Relaxed structures from a DFT study of these cases:
- acetic acid adsorbed on amorphous MoO3 with 4.1 OH per nm² (a model of molybdenum's native oxide)
- the reaction OH* + AcOH → OAc* + H2O (AcOH = acetic acid) on amorphous MoO3 with 4.1 OH per nm² (a model of molybdenum's native oxide)
- the reaction AcOH → OAc* + H* (by O-H scission; AcOH = acetic acid) on amorphous MoO3 with 4.1 OH per nm² (a model of molybdenum's native oxide)

They can include metastable forms and reference structures, such as a clean host or a free molecule. Learned potentials proposed many of the starting structures, and made any amorphous part.

A slab (C2H10Mo24O77), relaxed in r2SCAN+rVV10 with the first 43 atoms held:
113
Lattice="13 0 0 -6.5 11.2583 0 0 0 30" pbc="T T F"
O -2.15 4.494 6
O -0.95 9.185 7.228
O 8.567 1.091 7.396
Mo -2.117 4.834 7.626
O -1.539 6.527 7.747
O 6.435 5.624 7.984
O 9.152 5.327 8.115
O -0.499 4.086 8.322
O 10.257 3.019 8.43
O 5.812 8.746 8.506
O 2.169 2.164 8.592
O 3.189 4.625 8.637
Mo -1.074 8.255 8.609
O 0.763 7.199 8.722
Mo 8.962 1.84 8.828
O 2.924 8.847 8.979
O 7.749 3.328 9.081
Mo 7.602 5.463 9.164
O -2.623 8.65 9.317
O 4.824 2.537 9.488
Mo 2.947 3.269 9.6
O 0.022 9.267 9.84
O 9.829 0.616 9.915
O -0.38 1.605 9.936
O 7.693 7.056 9.885
Mo 1.635 8.255 9.87
Mo -0.29 3.282 9.985
O -5.095 9.765 10.029
O 7.378 1.193 10.089
Mo 6.277 8.704 10.109
O -2.503 11.09 10.23
Mo 6.331 2.698 10.397
O 1.331 3.843 10.587
O 6.424 4.612 10.554
O -1.199 6.78 10.633
O 5.244 7.024 10.683
O 5.21 9.742 10.908
Mo -3.538 9.984 10.949
O 9.081 5.018 10.977
O -1.529 3.874 11.064
O 2.178 7.141 11.236
O 3.85 4.557 11.278
O 2.118 9.838 11.312
O 3.056 2.053 11.447
Mo 9.024 0.251 11.621
O 9.078 2.45 11.695
Mo 4.913 5.755 11.889
O -2.712 8.588 11.977
O 5.973 2.439 12.054
Mo 9.681 4.036 12.269
Mo -1.511 7.23 12.259
O -4.078 10.902 12.348
O 7.094 8.306 12.38
O 10.327 0.199 12.66
O 0.152 7.74 12.781
O 7.545 0.516 12.853
O -2.131 5.737 12.929
O 0.864 2.041 12.979
Mo 2.771 1.696 13.129
O 6.089 5.067 13.101
O 3.919 6.673 13.073
Mo 1.959 7.086 13.212
O 11.125 3.093 13.464
O 4.57 0.741 13.614
O 8.626 4.387 13.616
O 3.326 3.094 13.876
O 1.491 5.612 13.872
Mo 6.296 1.18 13.993
Mo 7.051 8.374 14.119
Mo -0.496 2.268 14.211
O -1.941 7.97 14.457
O 2.219 8.233 14.459
O 6.598 2.857 14.627
O 5.63 9.235 14.715
O 7.142 6.68 14.77
O -4.536 9.165 14.755
O 12.003 0.721 14.87
O 2.141 0.76 14.884
Mo 6.788 4.771 14.91
H -2.246 10.718 14.922
H 2.852 9.55 14.986
O 3.311 10.379 15.325
O 6.584 0.241 15.351
O 0.103 3.247 15.467
H -0.744 4.744 15.764
O 5.401 4.917 15.825
O -2.481 10.371 15.806
O -1.487 5.36 15.96
Mo -2.452 8.362 16.056
O 8.077 4.627 16.21
O 10.281 2.938 16.334
Mo 4.86 10.499 16.26
Mo -4.396 11.047 16.394
O -3.53 6.801 16.499
O -6.133 10.671 16.631
Mo 9.979 4.596 16.688
H 10.701 1.547 16.991
H 8.591 6.933 16.958
O -1.097 8.201 17.01
O 10.926 0.635 17.345
O 4.746 9.202 17.34
O -3.862 9.292 17.351
O 2.473 0.885 17.599
O 7.24 7.339 17.736
H -4.624 8.782 17.681
H 5.09 7.897 18.288
O 10.045 4.701 18.364
H 6.693 4.608 18.479
C 6.524 6.696 18.517
O 5.316 7.088 18.817
C 6.93 5.423 19.168
H 8.002 5.407 19.349
H 6.367 5.265 20.084

A slab (C2H10Mo24O77), relaxed in r2SCAN+rVV10 with the first 43 atoms held:
113
Lattice="13 0 0 -6.5 11.2583 0 0 0 30" pbc="T T F"
O -2.15 4.494 6
O -0.95 9.185 7.228
O 8.567 1.091 7.396
Mo -2.117 4.834 7.626
O -1.539 6.527 7.747
O 6.435 5.624 7.984
O 9.152 5.327 8.115
O -0.499 4.086 8.322
O 10.257 3.019 8.43
O 5.812 8.746 8.506
O 2.169 2.164 8.592
O 3.189 4.625 8.637
Mo -1.074 8.255 8.609
O 0.763 7.199 8.722
Mo 8.962 1.84 8.828
O 2.924 8.847 8.979
O 7.749 3.328 9.081
Mo 7.602 5.463 9.164
O -2.623 8.65 9.317
O 4.824 2.537 9.488
Mo 2.947 3.269 9.6
O 0.022 9.267 9.84
O 9.829 0.616 9.915
O -0.38 1.605 9.936
O 7.693 7.056 9.885
Mo 1.635 8.255 9.87
Mo -0.29 3.282 9.985
O -5.095 9.765 10.029
O 7.378 1.193 10.089
Mo 6.277 8.704 10.109
O -2.503 11.09 10.23
Mo 6.331 2.698 10.397
O 1.331 3.843 10.587
O 6.424 4.612 10.554
O -1.199 6.78 10.633
O 5.244 7.024 10.683
O 5.21 9.742 10.908
Mo -3.538 9.984 10.949
O 9.081 5.018 10.977
O -1.529 3.874 11.064
O 2.178 7.141 11.236
O 3.85 4.557 11.278
O 2.118 9.838 11.312
O 3.05 2.044 11.442
Mo 8.959 0.264 11.619
O 9.042 2.484 11.738
Mo 4.931 5.746 11.878
O 5.92 2.465 12.039
O -2.712 8.591 11.975
Mo 9.707 4.053 12.267
Mo -1.486 7.246 12.258
O -4.104 10.889 12.347
O 7.093 8.212 12.395
O 10.232 0.242 12.697
O 7.429 0.544 12.763
O 0.18 7.752 12.773
O -2.069 5.746 12.932
O 0.877 2.02 13.012
Mo 2.78 1.658 13.116
O 6.161 5.094 13.078
O 3.933 6.646 13.073
Mo 1.963 7.042 13.207
O 11.132 3.076 13.483
O 4.564 0.63 13.57
O 8.721 4.509 13.638
O 1.478 5.546 13.802
O 3.364 3.031 13.886
Mo 6.261 1.072 14.072
Mo 7.035 8.315 14.129
Mo -0.502 2.236 14.234
O -1.891 8 14.441
O 6.969 2.764 14.474
O 2.207 8.131 14.509
O 5.629 9.233 14.664
Mo 6.841 4.613 14.83
O -4.535 9.085 14.786
O 2.124 0.699 14.876
O 11.97 0.699 14.895
O 7.101 6.665 14.894
H -2.276 10.689 14.916
H 2.792 9.467 15.037
O 0.238 11.157 15.169
O 3.26 10.304 15.344
O 0.076 3.204 15.51
O 5.398 4.617 15.667
H -0.801 4.673 15.836
O -2.496 10.341 15.806
O 5.083 1.74 15.931
H 8.492 6.814 15.944
O -1.54 5.299 16.016
Mo -2.482 8.337 16.022
O 8.046 4.601 16.226
Mo 4.825 10.407 16.254
O -3.623 6.802 16.375
Mo -4.419 11.019 16.387
O 10.219 2.899 16.54
O -6.13 10.626 16.621
H 7.646 1.99 16.662
Mo 9.917 4.577 16.77
H 10.703 1.428 17.1
C 5.534 1.887 17.075
O -1.199 8.088 17.054
O 4.806 9.073 17.261
O 10.91 0.503 17.411
O -3.841 9.298 17.381
C 6.964 1.79 17.482
O 2.419 0.907 17.584
H 7.132 0.764 17.821
H 3.797 1.96 17.815
H -4.525 8.785 17.826
O 4.734 2.112 18.084
H 7.155 2.456 18.321
O 9.947 4.817 18.431

A slab (C2H10Mo24O77), relaxed in r2SCAN+rVV10 with the first 43 atoms held:
113
Lattice="13 0 0 -6.5 11.2583 0 0 0 30" pbc="T T F"
O -2.15 4.494 6
O -0.95 9.185 7.228
O 8.567 1.091 7.396
Mo -2.117 4.834 7.626
O -1.539 6.527 7.747
O 6.435 5.624 7.984
O 9.152 5.327 8.115
O -0.499 4.086 8.322
O 10.257 3.019 8.43
O 5.812 8.746 8.506
O 2.169 2.164 8.592
O 3.189 4.625 8.637
Mo -1.074 8.255 8.609
O 0.763 7.199 8.722
Mo 8.962 1.84 8.828
O 2.924 8.847 8.979
O 7.749 3.328 9.081
Mo 7.602 5.463 9.164
O -2.623 8.65 9.317
O 4.824 2.537 9.488
Mo 2.947 3.269 9.6
O 0.022 9.267 9.84
O 9.829 0.616 9.915
O -0.38 1.605 9.936
O 7.693 7.056 9.885
Mo 1.635 8.255 9.87
Mo -0.29 3.282 9.985
O -5.095 9.765 10.029
O 7.378 1.193 10.089
Mo 6.277 8.704 10.109
O -2.503 11.09 10.23
Mo 6.331 2.698 10.397
O 1.331 3.843 10.587
O 6.424 4.612 10.554
O -1.199 6.78 10.633
O 5.244 7.024 10.683
O 5.21 9.742 10.908
Mo -3.538 9.984 10.949
O 9.081 5.018 10.977
O -1.529 3.874 11.064
O 2.178 7.141 11.236
O 3.85 4.557 11.278
O 2.118 9.838 11.312
O 3.057 2.053 11.447
Mo 9.024 0.251 11.622
O 9.079 2.449 11.695
Mo 4.913 5.755 11.89
O -2.711 8.588 11.977
O 5.973 2.44 12.054
Mo 9.681 4.035 12.269
Mo -1.511 7.229 12.259
O -4.078 10.902 12.348
O 7.093 8.305 12.381
O 10.327 0.198 12.66
O 0.152 7.74 12.781
O 7.545 0.517 12.853
O -2.131 5.736 12.929
O 0.865 2.04 12.979
Mo 2.772 1.696 13.129
O 6.088 5.067 13.103
O 3.918 6.674 13.073
Mo 1.959 7.086 13.212
O 11.126 3.093 13.464
O 4.57 0.742 13.614
O 8.626 4.387 13.615
O 3.325 3.095 13.876
O 1.491 5.612 13.872
Mo 6.296 1.181 13.993
Mo 7.05 8.373 14.12
Mo -0.496 2.267 14.21
O -1.942 7.969 14.458
O 2.219 8.233 14.459
O 6.598 2.857 14.629
O 5.629 9.234 14.716
O 7.143 6.68 14.772
O -4.538 9.166 14.755
O 12.003 0.72 14.87
O 2.142 0.76 14.884
Mo 6.789 4.771 14.911
H -2.246 10.716 14.922
H 2.852 9.55 14.987
O 6.584 0.24 15.35
O 3.31 10.379 15.327
O 0.104 3.246 15.466
H -0.742 4.744 15.762
O 5.403 4.917 15.827
O -2.481 10.37 15.806
O -1.486 5.36 15.959
Mo -2.452 8.361 16.058
O 8.078 4.625 16.209
O 10.283 2.937 16.33
Mo 4.86 10.5 16.261
Mo -4.395 11.046 16.394
O -3.529 6.799 16.501
O -6.133 10.672 16.631
Mo 9.981 4.595 16.686
H 10.702 1.549 16.989
H 8.592 6.931 16.961
O -1.095 8.2 17.01
O 10.927 0.637 17.345
O 4.748 9.205 17.343
O -3.862 9.291 17.35
O 2.474 0.884 17.599
O 7.242 7.334 17.74
H -4.624 8.782 17.682
H 5.092 7.9 18.291
O 10.048 4.697 18.363
H 6.611 4.596 18.478
C 6.519 6.689 18.513
O 5.313 7.086 18.815
C 6.911 5.405 19.151
H 7.987 5.351 19.288
H 6.381 5.27 20.09

A slab (C2H8Mo24O76), relaxed in r2SCAN+rVV10 with the first 43 atoms held:
110
Lattice="13 0 0 -6.5 11.2583 0 0 0 30" pbc="T T F"
O -2.151 4.494 6
O -0.95 9.185 7.229
O 8.567 1.091 7.396
Mo -2.117 4.834 7.626
O -1.539 6.527 7.747
O 6.435 5.624 7.984
O 9.152 5.327 8.115
O -0.499 4.087 8.322
O 10.257 3.019 8.43
O 5.813 8.746 8.506
O 2.169 2.164 8.592
O 3.189 4.625 8.637
Mo -1.074 8.255 8.609
O 0.763 7.199 8.722
Mo 8.963 1.84 8.828
O 2.924 8.847 8.979
O 7.749 3.328 9.081
Mo 7.602 5.463 9.164
O -2.623 8.65 9.317
O 4.824 2.537 9.488
Mo 2.947 3.269 9.6
O 0.022 9.267 9.84
O 9.829 0.616 9.915
O -0.38 1.605 9.937
O 7.693 7.056 9.885
Mo 1.635 8.255 9.87
Mo -0.291 3.282 9.985
O -5.095 9.765 10.029
O 7.378 1.193 10.089
Mo 6.277 8.704 10.109
O -2.503 11.09 10.23
Mo 6.331 2.698 10.397
O 1.331 3.843 10.587
O 6.424 4.612 10.554
O -1.199 6.78 10.633
O 5.244 7.024 10.683
O 5.21 9.742 10.908
Mo -3.538 9.984 10.949
O 9.081 5.018 10.977
O -1.529 3.874 11.064
O 2.178 7.141 11.236
O 3.85 4.557 11.278
O 2.118 9.838 11.312
O 3.036 2.051 11.435
Mo 9.018 0.254 11.619
O 9.083 2.442 11.689
Mo 4.909 5.76 11.885
O -2.7 8.604 11.987
O 5.969 2.447 12.056
Mo 9.671 4.031 12.278
Mo -1.518 7.23 12.256
O -4.091 10.903 12.344
O 7.141 8.282 12.37
O 10.317 0.2 12.66
O 7.523 0.509 12.839
O 0.146 7.709 12.809
O -2.173 5.763 12.935
O 0.828 2.039 12.981
Mo 2.718 1.704 13.114
O 6.107 5.128 13.109
O 3.91 6.671 13.07
Mo 1.94 7.002 13.205
O 11.085 3.132 13.538
O 4.549 0.734 13.606
O 8.566 4.373 13.575
O 1.478 5.471 13.726
O 3.304 3.087 13.867
Mo 6.27 1.161 13.979
Mo 7.078 8.373 14.106
Mo -0.545 2.224 14.237
O -1.966 8.018 14.496
O 6.565 2.844 14.632
O 2.158 8.027 14.564
O 5.652 9.24 14.648
O 7.194 6.709 14.841
O -4.516 9.151 14.8
O 11.881 0.681 14.853
O 2.112 0.764 14.862
Mo 6.776 4.731 14.897
H -2.289 10.78 14.94
H 2.805 9.398 15.078
O 6.563 0.219 15.334
O 3.257 10.251 15.337
O 0.083 3.053 15.559
O 5.377 4.932 15.78
O -2.511 10.436 15.831
O -1.593 5.217 15.93
H 0.915 5.905 15.968
H 8.538 6.837 16.008
Mo -2.531 8.435 16.066
O 8.081 4.637 16.16
Mo 4.82 10.425 16.257
Mo -4.439 11.127 16.414
O -3.64 6.888 16.546
O -6.164 10.728 16.614
C -0.901 5.443 16.958
C 0.552 5.693 16.968
O -1.229 8.187 17.082
O 10.084 3.031 17.168
O 4.86 9.063 17.226
H 10.597 1.418 17.291
Mo 9.69 4.686 17.285
H 1.041 4.785 17.33
O 10.842 0.469 17.439
O -3.874 9.413 17.415
O 2.388 1.021 17.578
H 0.777 6.502 17.661
H -4.555 8.905 17.869
O -1.555 5.417 18.077
O 9.001 4.9 18.795

A slab (C2H8Mo24O76), relaxed in r2SCAN+rVV10 with the first 43 atoms held:
110
Lattice="13 0 0 -6.5 11.2583 0 0 0 30" pbc="T T F"
O -2.15 4.494 6
O -0.95 9.185 7.229
O 8.567 1.091 7.396
Mo -2.117 4.834 7.626
O -1.539 6.527 7.747
O 6.435 5.624 7.984
O 9.152 5.327 8.115
O -0.499 4.086 8.322
O 10.257 3.019 8.43
O 5.812 8.746 8.506
O 2.169 2.164 8.592
O 3.189 4.625 8.637
Mo -1.074 8.255 8.609
O 0.763 7.199 8.722
Mo 8.962 1.84 8.828
O 2.924 8.847 8.979
O 7.749 3.328 9.081
Mo 7.602 5.463 9.164
O -2.623 8.65 9.317
O 4.824 2.537 9.488
Mo 2.947 3.269 9.6
O 0.022 9.267 9.84
O 9.829 0.616 9.915
O -0.38 1.605 9.937
O 7.693 7.056 9.885
Mo 1.635 8.255 9.87
Mo -0.29 3.282 9.985
O -5.095 9.765 10.029
O 7.378 1.193 10.089
Mo 6.277 8.704 10.109
O -2.503 11.09 10.23
Mo 6.331 2.698 10.397
O 1.331 3.843 10.587
O 6.424 4.612 10.554
O -1.199 6.78 10.633
O 5.244 7.024 10.683
O 5.21 9.742 10.908
Mo -3.538 9.984 10.949
O 9.081 5.018 10.977
O -1.529 3.874 11.064
O 2.178 7.141 11.236
O 3.85 4.557 11.278
O 2.118 9.838 11.312
O 3.036 2.052 11.435
Mo 9.017 0.254 11.618
O 9.083 2.442 11.685
Mo 4.912 5.758 11.884
O -2.699 8.606 11.988
O 5.968 2.448 12.056
Mo 9.675 4.029 12.273
Mo -1.517 7.231 12.256
O -4.09 10.905 12.343
O 7.146 8.283 12.366
O 10.317 0.201 12.658
O 7.522 0.511 12.839
O 0.148 7.703 12.808
O -2.177 5.767 12.934
O 0.826 2.044 12.979
Mo 2.717 1.708 13.115
O 6.111 5.13 13.108
O 3.911 6.667 13.071
Mo 1.942 6.997 13.204
O 11.084 3.131 13.535
O 4.547 0.743 13.612
O 8.57 4.371 13.571
O 1.477 5.47 13.732
O 3.299 3.094 13.865
Mo 6.271 1.164 13.98
Mo 7.086 8.373 14.102
Mo -0.549 2.22 14.234
O -1.948 8.038 14.501
O 6.576 2.845 14.632
O 2.155 8.029 14.56
O 5.655 9.231 14.647
O 11.881 0.672 14.839
O 7.21 6.709 14.835
O -4.51 9.155 14.794
O 2.104 0.772 14.861
Mo 6.794 4.733 14.895
H -2.295 10.802 14.944
H 2.802 9.397 15.064
O 6.563 0.219 15.333
O 3.255 10.25 15.323
O 0.074 3.041 15.564
O 5.4 4.934 15.784
O -1.554 5.28 15.848
O -2.517 10.456 15.835
H 8.552 6.841 16.009
H 0.745 6.677 16.135
Mo -2.528 8.456 16.066
O 8.106 4.641 16.15
Mo 4.816 10.419 16.248
Mo -4.448 11.136 16.415
H 1.14 4.993 16.459
O -3.622 6.894 16.54
O -6.17 10.726 16.609
C 0.586 5.856 16.832
C -0.848 5.507 16.868
O 10.168 3.033 17.031
O -1.234 8.222 17.095
H 10.625 1.423 17.248
Mo 9.762 4.68 17.211
O 4.846 9.061 17.224
O 10.842 0.471 17.422
O -3.882 9.421 17.412
O 2.371 1.031 17.58
H 0.931 6.133 17.824
H -4.564 8.912 17.865
O -1.471 5.409 17.996
O 9.122 4.835 18.748

A slab (C2H10Mo24O77), relaxed in r2SCAN+rVV10 with the first 43 atoms held:
113
Lattice="13 0 0 -6.5 11.2583 0 0 0 30" pbc="T T F"
O -2.15 4.494 6
O -0.95 9.185 7.229
O 8.567 1.091 7.396
Mo -2.117 4.834 7.626
O -1.539 6.527 7.747
O 6.435 5.624 7.984
O 9.152 5.327 8.115
O -0.499 4.086 8.322
O 10.257 3.019 8.43
O 5.812 8.746 8.506
O 2.169 2.164 8.592
O 3.189 4.625 8.637
Mo -1.074 8.255 8.609
O 0.763 7.199 8.722
Mo 8.962 1.84 8.828
O 2.924 8.847 8.979
O 7.749 3.328 9.081
Mo 7.602 5.463 9.164
O -2.623 8.65 9.317
O 4.824 2.537 9.488
Mo 2.947 3.269 9.6
O 0.022 9.267 9.84
O 9.829 0.616 9.915
O -0.38 1.605 9.937
O 7.693 7.056 9.885
Mo 1.635 8.255 9.87
Mo -0.29 3.282 9.985
O -5.095 9.765 10.029
O 7.378 1.193 10.089
Mo 6.277 8.704 10.109
O -2.503 11.09 10.23
Mo 6.331 2.698 10.397
O 1.331 3.843 10.587
O 6.424 4.612 10.554
O -1.199 6.78 10.633
O 5.244 7.024 10.683
O 5.21 9.742 10.908
Mo -3.538 9.984 10.949
O 9.081 5.018 10.977
O -1.529 3.874 11.064
O 2.178 7.141 11.236
O 3.85 4.557 11.278
O 2.118 9.838 11.312
O 3.042 2.051 11.432
Mo 9.017 0.251 11.616
O 9.092 2.439 11.662
Mo 4.915 5.757 11.894
O -2.698 8.603 11.999
O 5.97 2.446 12.056
Mo 9.677 4.022 12.251
Mo -1.512 7.231 12.255
O -4.085 10.906 12.342
O 7.15 8.304 12.385
O 10.32 0.203 12.655
O 7.535 0.523 12.844
O 0.142 7.714 12.806
O -2.152 5.742 12.913
O 0.845 2.053 12.972
Mo 2.75 1.714 13.117
O 6.119 5.149 13.114
O 3.904 6.663 13.076
Mo 1.942 6.996 13.215
O 4.549 0.748 13.614
O 11.07 3.099 13.569
O 8.589 4.345 13.571
O 1.465 5.472 13.733
O 3.323 3.11 13.852
Mo 6.28 1.173 13.985
Mo 7.111 8.364 14.123
Mo -0.527 2.168 14.219
O 6.579 2.847 14.631
O -1.944 8.018 14.563
O 2.158 8.036 14.562
O 5.665 9.172 14.708
O 11.919 0.611 14.798
H -2.26 4.271 14.845
O 7.304 6.69 14.831
O -4.51 9.186 14.808
O 2.096 0.8 14.859
Mo 6.839 4.74 14.926
H -2.299 10.82 14.949
H 2.815 9.373 15.076
O 6.569 0.225 15.335
O 3.278 10.223 15.344
O -2.279 4.976 15.517
O 0.009 3.009 15.573
H -1.327 5.292 15.683
O 5.428 4.962 15.784
O -2.522 10.489 15.845
H 8.62 6.851 16.008
Mo -2.515 8.485 16.121
O 8.101 4.595 16.205
Mo 4.83 10.406 16.273
O -0.081 5.766 16.417
Mo -4.445 11.17 16.422
O -3.624 6.973 16.626
O -6.166 10.744 16.621
O -1.232 8.291 17.171
O 4.858 9.069 17.276
O 10.845 0.481 17.414
H 10.569 1.429 17.36
Mo 9.704 4.715 17.414
O -3.878 9.484 17.447
O 9.981 3.034 17.505
O 2.361 1.08 17.575
C -0.357 5.682 17.603
H -4.568 8.958 17.865
O -1.59 5.43 18.044
H 1.628 6.001 18.276
C 0.633 5.884 18.695
O 8.818 5.139 18.78
H 0.353 6.78 19.253
H 0.599 5.043 19.387
